Relaxed structures: Fm-3m Pt(100) on I-43d Bi4Si3O12(100)

13 cells of Pt(100) on 1 of Bi4Si3O12(100), with [05-1] along [001]; the film is strained by +2.1% and +2.1% in the plane and −3.5% along its normal. The learned potential PET-MAD placed the film on the substrate, for up to three pairs of terminations. DFT then relaxed up to 6 Å on each side of the interface, with the rest of the substrate held and the rest of the film rigid, and the same atoms of each slab alone.

The interface (Bi32O96Pt78Si24), relaxed in r2SCAN+rVV10:
230
Lattice="10.2388 0 0 0 10.2388 0 0 0 46.08" pbc="T T F"
O 5.059 0.026 7.023
O 3.492 2.33 6.983
Si 4.612 1.431 7.684
O 4.052 5.006 8.13
O 1.182 4.825 8.248
Bi 3.845 8.925 8.251
O 5.817 2.278 8.439
Bi 1.823 2.095 8.496
O 9.797 1.547 8.883
Si 2.65 5.071 8.928
O 5.632 8.186 8.89
O 3.74 0.775 8.992
O 8.189 3.725 9.244
Bi 5.773 4.239 9.239
Bi 9.572 5.408 9.621
O 7.503 6.41 9.569
O 2.654 6.431 9.797
Si 9.009 2.445 9.919
O 2.712 3.661 9.882
Si 6.514 7.585 10.096
O 3.141 9.016 10.507
O 1.729 1.225 10.68
O 7.296 8.872 10.786
Bi 5.981 0.85 10.93
O 8.119 1.488 10.912
O 10.002 3.43 10.9
Bi 9.396 9.433 10.99
O 5.53 6.952 11.262
Si 2.539 0.011 11.39
O 5.628 3.016 11.366
O 9.674 7.285 11.425
Bi 3.343 6.974 11.725
Bi 1.866 3.362 11.895
O 1.183 5.471 12.028
O 3.84 4.78 12.157
O 3.794 0.629 12.259
O 1.363 9.544 12.313
Si 5.085 3.884 12.66
Si 0.015 6.396 12.662
O 6.462 0.614 13.041
O 8.897 9.624 13.041
O 6.337 4.734 13.27
O 9.021 5.505 13.27
Bi 8.508 3.389 13.485
Bi 6.85 6.85 13.485
Si 7.679 0 13.936
O 4.505 2.945 13.873
O 0.614 7.294 13.873
O 0.386 3.174 13.998
O 4.734 7.065 13.998
Bi 4.29 0.829 14.386
Bi 0.829 9.409 14.386
O 2.174 1.342 14.601
O 2.945 8.897 14.601
O 8.293 1.218 14.83
O 7.065 9.021 14.83
Si 1.28 2.56 15.216
Si 3.84 7.679 15.216
O 8.293 3.902 15.601
O 7.065 6.337 15.601
O 2.174 3.777 15.83
O 2.945 6.462 15.83
Bi 4.29 4.29 16.045
Bi 0.829 5.949 16.045
O 0.386 1.945 16.433
O 4.734 8.293 16.433
Si 7.679 5.119 16.495
O 4.505 2.174 16.558
O 0.614 8.065 16.558
Bi 8.508 1.73 16.946
Bi 6.85 8.508 16.946
O 6.337 0.386 17.161
O 9.021 9.853 17.161
O 6.462 4.505 17.39
O 8.897 5.734 17.39
Si 5.119 1.28 17.775
Si 0 8.959 17.775
O 3.777 4.505 18.161
O 1.342 5.734 18.161
O 3.902 0.386 18.39
O 1.218 9.853 18.39
Bi 1.73 1.73 18.605
Bi 3.389 8.508 18.605
O 5.734 2.174 18.993
O 9.624 8.065 18.993
O 9.853 1.945 19.117
Si 2.56 5.119 19.055
O 5.505 8.293 19.117
Bi 5.949 4.29 19.506
Bi 9.409 5.949 19.506
O 8.065 3.777 19.721
O 7.294 6.462 19.721
O 1.945 3.902 19.949
O 3.174 6.337 19.949
Si 8.959 2.56 20.335
Si 6.399 7.679 20.335
O 1.945 1.218 20.721
O 3.174 9.021 20.721
O 8.065 1.342 20.949
O 7.294 8.897 20.949
Bi 5.949 0.829 21.164
Bi 9.409 9.409 21.164
Si 2.56 0 21.615
O 9.853 3.174 21.552
O 5.505 7.065 21.552
O 5.734 2.945 21.677
O 9.624 7.294 21.677
Bi 1.73 3.389 22.065
Bi 3.389 6.85 22.065
O 3.902 4.734 22.28
O 1.218 5.505 22.28
O 1.318 9.584 22.429
O 3.716 0.649 22.554
Si 5.109 3.835 22.92
Si 10.235 6.392 22.902
O 6.333 0.44 23.246
O 8.849 9.628 23.278
O 6.352 4.743 23.479
O 9.018 5.498 23.507
Bi 8.483 3.424 23.699
Bi 6.804 6.834 23.755
O 4.548 2.916 24.117
O 0.348 3.123 24.175
O 4.753 7.096 24.2
O 0.579 7.261 24.167
Si 7.595 10.175 24.154
Bi 4.274 0.876 24.591
O 3.002 8.915 24.639
Bi 0.883 9.465 24.55
O 8.04 1.278 24.975
O 2.201 1.453 25.003
O 7.011 8.993 25.102
Si 3.829 7.715 25.4
Si 1.171 2.628 25.49
O 8.321 3.909 25.928
O 2.974 6.437 25.925
O 7.005 6.277 26.037
O 1.904 3.931 26.142
Bi 1.014 6.098 26.352
O 1.106 8.339 26.545
O 0.236 1.957 26.62
O 4.669 8.382 26.614
Si 7.428 4.913 26.856
O 9.132 9.796 26.906
Bi 8.491 1.688 27.047
Bi 6.672 8.306 27.228
O 6.195 4.036 27.471
Si 0.157 9.092 27.596
Bi 3.626 3.487 27.656
O 8.37 5.464 28.13
O 1.142 10.113 28.423
O 9.823 7.836 28.492
Pt 5.759 3.974 29.528
Pt 9.651 4.545 29.548
Pt 3.335 5.437 29.536
Pt 1.064 6.796 29.507
Pt 4.048 1.475 29.634
Pt 7.118 6.373 29.603
Pt 4.818 7.819 29.631
Pt 2.594 9.289 29.647
Pt 6.305 10.209 29.621
Pt 7.935 2.33 29.746
Pt 1.703 3.047 29.651
Pt 10.222 0.877 29.804
Pt 8.576 8.702 29.872
Pt 3.709 3.508 31.501
Pt 1.304 5.033 31.513
Pt 5.24 5.842 31.537
Pt 9.203 6.611 31.527
Pt 2.859 7.352 31.533
Pt 0.529 8.947 31.543
Pt 8.295 0.372 31.637
Pt 2.089 1.107 31.554
Pt 5.97 1.969 31.56
Pt 9.928 2.761 31.602
Pt 7.595 4.335 31.577
Pt 6.715 8.206 31.613
Pt 4.391 9.763 31.569
Pt 0.104 0.746 33.445
Pt 4.024 1.535 33.443
Pt 1.686 3.108 33.438
Pt 3.245 5.443 33.435
Pt 0.894 7.018 33.448
Pt 8.76 8.611 33.436
Pt 7.945 2.319 33.475
Pt 5.596 3.908 33.463
Pt 9.559 4.69 33.469
Pt 7.189 6.255 33.462
Pt 4.788 7.801 33.467
Pt 2.442 9.394 33.454
Pt 6.349 10.19 33.46
Pt 8.354 0.347 35.331
Pt 2.053 1.135 35.331
Pt 5.991 1.922 35.331
Pt 9.929 2.71 35.331
Pt 3.628 3.498 35.331
Pt 7.566 4.285 35.331
Pt 1.265 5.073 35.331
Pt 5.203 5.86 35.331
Pt 9.141 6.648 35.331
Pt 2.841 7.436 35.331
Pt 6.779 8.223 35.331
Pt 0.478 9.011 35.331
Pt 4.416 9.798 35.331
Pt 0.086 0.741 37.224
Pt 4.024 1.529 37.224
Pt 7.962 2.317 37.224
Pt 1.661 3.104 37.224
Pt 5.599 3.892 37.224
Pt 9.537 4.679 37.224
Pt 3.236 5.467 37.224
Pt 7.174 6.255 37.224
Pt 0.874 7.042 37.224
Pt 4.811 7.83 37.224
Pt 8.749 8.617 37.224
Pt 2.449 9.405 37.224
Pt 6.387 10.193 37.224
Pt 8.356 0.349 39.071
Pt 2.056 1.137 39.071
Pt 5.994 1.924 39.071
Pt 9.932 2.712 39.071
Pt 3.631 3.5 39.071
Pt 7.569 4.287 39.071
Pt 1.268 5.075 39.071
Pt 5.206 5.862 39.071
Pt 9.144 6.65 39.071
Pt 2.843 7.438 39.071
Pt 6.781 8.225 39.071
Pt 0.48 9.013 39.071
Pt 4.418 9.8 39.071

The strained slab of Fm-3m Pt(100) alone (Pt78), relaxed in r2SCAN+rVV10:
78
Lattice="10.2388 0 0 0 10.2388 0 0 0 22.4" pbc="T T F"
Pt 0.082 0.753 6.547
Pt 4.02 1.541 6.547
Pt 7.958 2.329 6.547
Pt 1.658 3.116 6.547
Pt 5.596 3.904 6.547
Pt 9.533 4.692 6.547
Pt 3.233 5.478 6.547
Pt 7.17 6.266 6.547
Pt 0.87 7.054 6.547
Pt 4.808 7.841 6.547
Pt 8.746 8.63 6.547
Pt 2.444 9.417 6.547
Pt 6.383 10.205 6.547
Pt 8.351 0.359 8.39
Pt 2.051 1.147 8.39
Pt 5.989 1.934 8.39
Pt 9.927 2.722 8.39
Pt 3.626 3.509 8.39
Pt 7.564 4.297 8.39
Pt 1.263 5.085 8.389
Pt 5.201 5.872 8.39
Pt 9.139 6.66 8.39
Pt 2.838 7.447 8.39
Pt 6.776 8.235 8.389
Pt 0.475 9.023 8.39
Pt 4.413 9.81 8.389
Pt 0.081 0.752 10.266
Pt 4.018 1.54 10.266
Pt 7.957 2.327 10.266
Pt 1.656 3.115 10.266
Pt 5.594 3.903 10.266
Pt 9.532 4.69 10.266
Pt 3.231 5.478 10.266
Pt 7.169 6.266 10.266
Pt 0.868 7.053 10.266
Pt 4.806 7.841 10.266
Pt 8.744 8.628 10.266
Pt 2.443 9.416 10.266
Pt 6.381 10.204 10.266
Pt 8.35 0.358 12.147
Pt 2.049 1.146 12.147
Pt 5.987 1.934 12.147
Pt 9.925 2.721 12.147
Pt 3.624 3.509 12.147
Pt 7.563 4.296 12.147
Pt 1.262 5.084 12.147
Pt 5.2 5.872 12.147
Pt 9.138 6.659 12.147
Pt 2.837 7.447 12.147
Pt 6.775 8.234 12.147
Pt 0.474 9.022 12.147
Pt 4.412 9.81 12.147
Pt 0.082 0.753 14.04
Pt 4.02 1.54 14.04
Pt 7.958 2.328 14.04
Pt 1.657 3.115 14.04
Pt 5.596 3.903 14.04
Pt 9.534 4.691 14.04
Pt 3.233 5.478 14.04
Pt 7.171 6.266 14.04
Pt 0.87 7.053 14.04
Pt 4.808 7.841 14.04
Pt 8.746 8.629 14.04
Pt 2.445 9.416 14.04
Pt 6.383 10.204 14.04
Pt 8.353 0.36 15.888
Pt 2.052 1.148 15.888
Pt 5.99 1.936 15.888
Pt 9.928 2.723 15.888
Pt 3.627 3.511 15.888
Pt 7.565 4.298 15.888
Pt 1.264 5.086 15.888
Pt 5.202 5.874 15.888
Pt 9.14 6.661 15.888
Pt 2.84 7.449 15.888
Pt 6.778 8.236 15.888
Pt 0.477 9.024 15.888
Pt 4.415 9.812 15.888
